Relaxed structures from a DFT study of Gd in place of Al at the 180° domain wall on (10-10) in wurtzite AlN

They can include metastable forms and reference structures, such as a clean host or a free molecule. Learned potentials proposed many of the starting structures, and made any amorphous part.

The defect with the wall at one place (Al107GdN108), relaxed in r2SCAN+rVV10:
216
Lattice="9.9454 0 0 0 9.3111 0 -0.0006 1.5534 24.2525" pbc="T T T"
N 2.727 2.241 0.939
Al 4.645 2.241 0.945
N 7.697 2.241 0.936
Al 9.617 2.241 0.938
N 2.727 5.347 0.939
Al 4.645 5.347 0.945
N 7.697 5.347 0.936
Al 9.617 5.347 0.939
N 2.726 8.449 0.94
Al 4.645 8.449 0.946
N 7.697 8.449 0.938
Al 9.617 8.449 0.943
N 0.255 0.691 1.803
Al 2.142 0.69 1.798
N 5.228 0.69 1.81
Al 7.115 0.69 1.797
N 0.256 3.794 1.794
Al 2.143 3.794 1.793
N 5.228 3.794 1.807
Al 7.113 3.794 1.793
N 0.255 6.897 1.803
Al 2.142 6.898 1.798
N 5.228 6.898 1.811
Al 7.114 6.897 1.798
N 2.732 0.691 3.594
Al 4.626 0.691 3.601
N 7.705 0.691 3.594
Al 9.599 0.692 3.592
N 2.734 3.794 3.587
Al 4.626 3.794 3.597
N 7.703 3.794 3.589
Al 9.597 3.794 3.579
N 2.732 6.897 3.595
Al 4.626 6.898 3.602
N 7.705 6.897 3.594
Al 9.599 6.896 3.593
Al 2.144 2.246 4.479
N 5.218 2.244 4.486
Al 7.114 2.244 4.481
N 0.245 2.251 4.466
N 0.245 5.337 4.466
Al 2.144 5.342 4.479
N 5.218 5.344 4.486
Al 7.114 5.344 4.481
N 0.246 8.45 4.471
Al 2.143 8.45 4.484
N 5.217 8.45 4.49
Al 7.116 8.45 4.484
Al 9.595 2.26 6.249
Al 9.595 5.329 6.249
N 2.733 2.249 6.269
Al 4.627 2.246 6.276
N 7.698 2.248 6.274
N 2.733 5.34 6.269
Al 4.627 5.343 6.276
N 7.698 5.34 6.274
N 2.727 8.45 6.279
Al 4.625 8.45 6.281
N 7.705 8.45 6.275
Al 9.603 8.45 6.259
N 0.241 0.717 7.108
N 0.241 6.871 7.108
Al 2.135 0.7 7.158
N 5.219 0.694 7.168
Al 7.113 0.692 7.163
N 0.241 3.794 7.17
Al 2.141 3.794 7.17
N 5.213 3.794 7.18
Al 7.11 3.794 7.175
Al 2.135 6.888 7.158
N 5.219 6.895 7.168
Al 7.113 6.896 7.163
N 2.74 0.722 8.945
Al 9.603 0.709 8.886
N 2.74 6.867 8.945
Al 9.603 6.88 8.886
Al 4.618 0.711 8.954
N 7.694 0.684 8.963
N 2.72 3.794 8.965
Al 4.622 3.794 8.973
N 7.703 3.794 8.969
Al 9.599 3.794 8.965
Al 4.618 6.878 8.955
N 7.694 6.905 8.963
N 0.34 8.45 9.57
Al 2.188 8.45 9.79
N 5.137 8.45 9.845
Al 7.024 8.45 9.829
N 0.227 2.231 9.868
Al 2.131 2.245 9.862
N 5.22 2.245 9.871
Al 7.113 2.241 9.858
Al 2.131 5.344 9.862
N 5.22 5.344 9.871
Al 7.113 5.348 9.858
N 0.227 5.357 9.868
N 2.746 2.272 11.646
N 2.746 5.317 11.646
N 7.694 2.229 11.661
Al 4.614 2.267 11.666
Al 9.59 2.285 11.686
Al 4.614 5.322 11.666
Al 9.59 5.304 11.686
N 7.694 5.36 11.661
N 2.656 8.45 11.659
Al 4.595 8.45 11.672
N 7.414 8.45 11.655
Gd 9.639 8.45 11.671
Al 2.132 3.795 12.535
N 5.221 3.795 12.55
Al 7.133 3.795 12.537
Al 7.012 6.875 12.537
Al 7.012 10.025 12.537
N 0.216 3.795 12.552
Al 2.224 6.843 12.586
N 5.103 6.879 12.573
N 5.103 10.022 12.573
Al 2.224 10.057 12.586
N 0.345 0.925 12.682
N 0.345 6.664 12.682
Al 0.327 3.795 14.434
N 2.251 3.795 14.419
Al 5.326 3.795 14.43
N 7.246 3.795 14.414
N 7.202 6.893 14.407
N 7.202 10.007 14.407
Al 0.402 6.854 14.499
N 2.322 6.899 14.472
Al 5.274 6.892 14.452
Al 0.402 10.047 14.499
N 2.322 10.002 14.472
Al 5.274 10.009 14.452
Al 7.814 2.238 15.285
Al 2.855 2.262 15.311
N 4.737 2.261 15.316
N 9.701 2.259 15.344
Al 2.855 5.327 15.311
N 4.737 5.329 15.316
N 9.701 5.331 15.344
Al 7.814 5.351 15.285
Al 2.869 8.45 15.329
N 4.745 8.45 15.325
Al 7.809 8.45 15.261
N 9.714 8.45 15.281
N 2.254 2.25 17.104
Al 5.335 2.247 17.104
N 7.226 2.243 17.087
Al 0.357 2.254 17.12
Al 0.357 5.336 17.121
N 2.254 5.34 17.104
Al 5.335 5.343 17.104
N 7.226 5.346 17.087
Al 0.353 8.45 17.097
N 2.248 8.45 17.108
Al 5.345 8.45 17.105
N 7.239 8.45 17.076
Al 2.845 3.795 17.998
N 4.741 3.795 17.995
Al 7.813 3.795 17.982
N 9.708 3.795 18.01
Al 2.842 6.897 17.989
N 4.741 6.899 17.986
Al 7.816 6.898 17.976
N 9.713 6.899 17.988
Al 2.842 10.004 17.989
N 4.741 10.003 17.986
Al 7.816 10.003 17.976
N 9.713 10.002 17.987
Al 0.354 3.795 19.792
N 2.252 3.795 19.786
Al 5.328 3.795 19.783
N 7.224 3.795 19.775
Al 0.354 6.9 19.779
N 2.252 6.898 19.779
Al 5.327 6.898 19.778
N 7.225 6.899 19.769
Al 0.354 10.001 19.779
N 2.252 10.004 19.779
Al 5.327 10.003 19.778
N 7.225 10.002 19.769
Al 2.844 2.242 20.667
N 4.738 2.242 20.669
Al 7.816 2.242 20.659
N 9.709 2.24 20.671
Al 2.844 5.348 20.667
N 4.738 5.348 20.669
Al 7.816 5.348 20.659
N 9.71 5.35 20.67
Al 2.844 8.451 20.663
N 4.738 8.451 20.666
Al 7.816 8.451 20.657
N 9.71 8.451 20.667
N 7.214 8.451 22.449
Al 0.355 2.241 22.465
N 2.242 2.243 22.456
Al 5.328 2.243 22.464
N 7.214 2.242 22.45
Al 0.355 5.348 22.465
N 2.242 5.348 22.456
Al 5.328 5.348 22.464
N 7.214 5.348 22.45
Al 0.355 8.451 22.462
N 2.242 8.451 22.453
Al 5.328 8.451 22.462
Al 2.826 3.795 23.317
N 4.745 3.795 23.322
Al 7.797 3.795 23.313
N 9.716 3.795 23.318
Al 2.826 6.9 23.317
N 4.745 6.9 23.322
Al 7.797 6.9 23.313
N 9.715 6.9 23.319
Al 2.826 10.002 23.318
N 4.745 10.002 23.323
Al 7.797 10.002 23.315
N 9.716 10.002 23.321

The defect with the wall at one place (Al107GdN108), relaxed in r2SCAN+rVV10:
216
Lattice="9.9454 0 0 0 9.3111 0 -0.0006 1.5534 24.2525" pbc="T T T"
N 2.728 2.241 0.937
Al 4.646 2.241 0.943
N 7.698 2.241 0.937
Al 9.617 2.241 0.939
N 2.728 5.347 0.938
Al 4.646 5.347 0.944
N 7.698 5.347 0.937
Al 9.617 5.347 0.94
N 2.727 8.449 0.94
Al 4.646 8.449 0.945
N 7.698 8.449 0.939
Al 9.617 8.449 0.944
N 0.257 0.691 1.803
Al 2.144 0.69 1.797
N 5.229 0.69 1.809
Al 7.116 0.69 1.798
N 0.258 3.794 1.795
Al 2.144 3.794 1.793
N 5.229 3.794 1.806
Al 7.115 3.794 1.794
N 0.257 6.897 1.804
Al 2.144 6.898 1.798
N 5.229 6.897 1.81
Al 7.116 6.897 1.799
N 2.735 0.691 3.594
Al 4.629 0.691 3.601
N 7.707 0.691 3.595
Al 9.602 0.692 3.593
N 2.737 3.794 3.587
Al 4.629 3.794 3.596
N 7.706 3.794 3.59
Al 9.6 3.794 3.58
N 2.735 6.897 3.594
Al 4.629 6.897 3.601
N 7.707 6.897 3.596
Al 9.602 6.896 3.594
Al 2.147 2.246 4.479
N 5.221 2.244 4.486
Al 7.117 2.244 4.483
N 0.249 2.251 4.467
N 0.249 5.337 4.467
Al 2.147 5.342 4.479
N 5.221 5.344 4.486
Al 7.117 5.344 4.483
N 0.25 8.45 4.472
Al 2.147 8.45 4.484
N 5.221 8.45 4.49
Al 7.119 8.45 4.486
Al 9.599 2.26 6.25
Al 9.599 5.328 6.25
N 2.737 2.249 6.269
Al 4.632 2.246 6.276
N 7.703 2.248 6.276
N 2.737 5.339 6.269
Al 4.632 5.342 6.276
N 7.703 5.34 6.276
N 2.732 8.45 6.279
Al 4.63 8.45 6.281
N 7.709 8.45 6.278
Al 9.608 8.45 6.26
N 0.246 0.718 7.109
N 0.246 6.87 7.109
Al 2.141 0.7 7.158
N 5.224 0.694 7.167
Al 7.119 0.692 7.166
N 0.246 3.794 7.174
Al 2.147 3.794 7.171
N 5.218 3.794 7.18
Al 7.115 3.794 7.179
Al 2.141 6.888 7.158
N 5.224 6.894 7.167
Al 7.119 6.896 7.166
N 2.746 0.723 8.944
Al 9.608 0.71 8.885
N 2.746 6.865 8.944
Al 9.608 6.879 8.885
Al 4.624 0.712 8.952
N 7.7 0.683 8.968
N 2.726 3.794 8.966
Al 4.628 3.794 8.972
N 7.709 3.794 8.973
Al 9.604 3.794 8.97
Al 4.624 6.876 8.952
N 7.7 6.906 8.968
N 0.351 8.45 9.563
Al 2.2 8.45 9.791
N 5.141 8.45 9.842
Al 7.028 8.45 9.839
N 0.234 2.23 9.875
Al 2.14 2.245 9.867
N 5.227 2.245 9.87
Al 7.122 2.24 9.87
Al 2.14 5.344 9.867
N 5.227 5.343 9.87
Al 7.122 5.349 9.87
N 0.234 5.358 9.875
N 7.696 2.233 11.671
N 2.744 2.268 11.65
Al 4.623 2.263 11.66
Al 9.604 2.285 11.691
N 2.744 5.321 11.65
Al 4.623 5.326 11.66
Al 9.604 5.303 11.691
N 7.696 5.356 11.671
N 2.654 8.45 11.662
Al 4.615 8.45 11.667
Gd 9.644 8.45 11.652
N 7.414 8.45 11.663
N 0.239 3.794 12.585
Al 2.13 3.795 12.563
N 5.224 3.795 12.572
Al 7.114 3.795 12.566
Al 2.196 6.843 12.6
N 5.137 6.877 12.584
Al 7.022 6.877 12.576
N 5.137 10.023 12.584
Al 7.022 10.023 12.576
Al 2.196 10.057 12.6
N 0.346 0.918 12.72
N 0.346 6.671 12.72
N 7.706 6.894 14.349
N 7.706 10.006 14.349
N 2.73 3.795 14.363
Al 4.623 3.795 14.371
N 7.713 3.795 14.357
Al 9.602 3.795 14.39
Al 9.602 6.849 14.432
N 2.748 6.894 14.403
Al 4.619 6.893 14.4
N 2.748 10.006 14.403
Al 4.619 10.007 14.4
Al 9.602 10.051 14.432
Al 7.13 2.248 15.234
N 5.213 2.25 15.243
N 5.214 5.339 15.243
Al 7.13 5.341 15.234
N 0.221 8.45 15.241
Al 2.147 8.45 15.241
N 5.222 8.45 15.237
Al 7.138 8.45 15.226
Al 2.143 2.25 15.252
N 0.224 2.271 15.304
N 0.224 5.318 15.304
Al 2.143 5.339 15.252
N 2.263 2.247 17.129
Al 5.312 2.245 17.12
N 7.232 2.244 17.112
N 2.263 5.343 17.13
Al 5.312 5.345 17.12
N 7.233 5.346 17.112
Al 0.334 8.45 17.127
N 2.251 8.45 17.117
Al 5.32 8.45 17.115
N 7.24 8.45 17.106
Al 0.344 2.253 17.158
Al 0.344 5.336 17.159
Al 2.848 3.795 17.987
N 4.733 3.795 17.99
Al 7.813 3.795 17.979
N 9.697 3.795 18.021
Al 2.842 6.901 17.976
N 4.731 6.901 17.982
Al 7.815 6.898 17.974
N 9.701 6.9 17.996
Al 2.843 10 17.976
N 4.731 10 17.981
Al 7.815 10.003 17.974
N 9.701 10.001 17.996
Al 0.355 3.795 19.801
N 2.251 3.795 19.783
Al 5.327 3.795 19.783
N 7.22 3.795 19.776
Al 0.354 6.901 19.787
N 2.251 6.9 19.775
Al 5.326 6.899 19.777
N 7.221 6.899 19.771
Al 0.355 10 19.786
N 2.251 10.002 19.775
Al 5.326 10.002 19.777
N 7.221 10.002 19.77
Al 2.841 2.241 20.662
N 4.736 2.241 20.665
Al 7.812 2.242 20.659
N 9.708 2.239 20.673
Al 2.841 5.349 20.662
N 4.736 5.348 20.665
Al 7.812 5.348 20.659
N 9.708 5.35 20.673
Al 2.841 8.451 20.66
N 4.736 8.451 20.664
Al 7.812 8.451 20.657
N 9.707 8.451 20.67
N 7.213 8.451 22.45
Al 0.355 2.241 22.467
N 2.242 2.242 22.454
Al 5.327 2.242 22.462
N 7.213 2.242 22.451
Al 0.355 5.349 22.467
N 2.242 5.348 22.454
Al 5.327 5.348 22.462
N 7.213 5.348 22.451
Al 0.355 8.451 22.464
N 2.241 8.451 22.452
Al 5.327 8.451 22.461
Al 2.826 3.795 23.315
N 4.745 3.795 23.32
Al 7.796 3.795 23.313
N 9.716 3.795 23.319
Al 2.826 6.9 23.315
N 4.745 6.9 23.32
Al 7.796 6.9 23.314
N 9.715 6.901 23.32
Al 2.826 10.002 23.317
N 4.745 10.002 23.322
Al 7.797 10.002 23.316
N 9.716 10.002 23.323
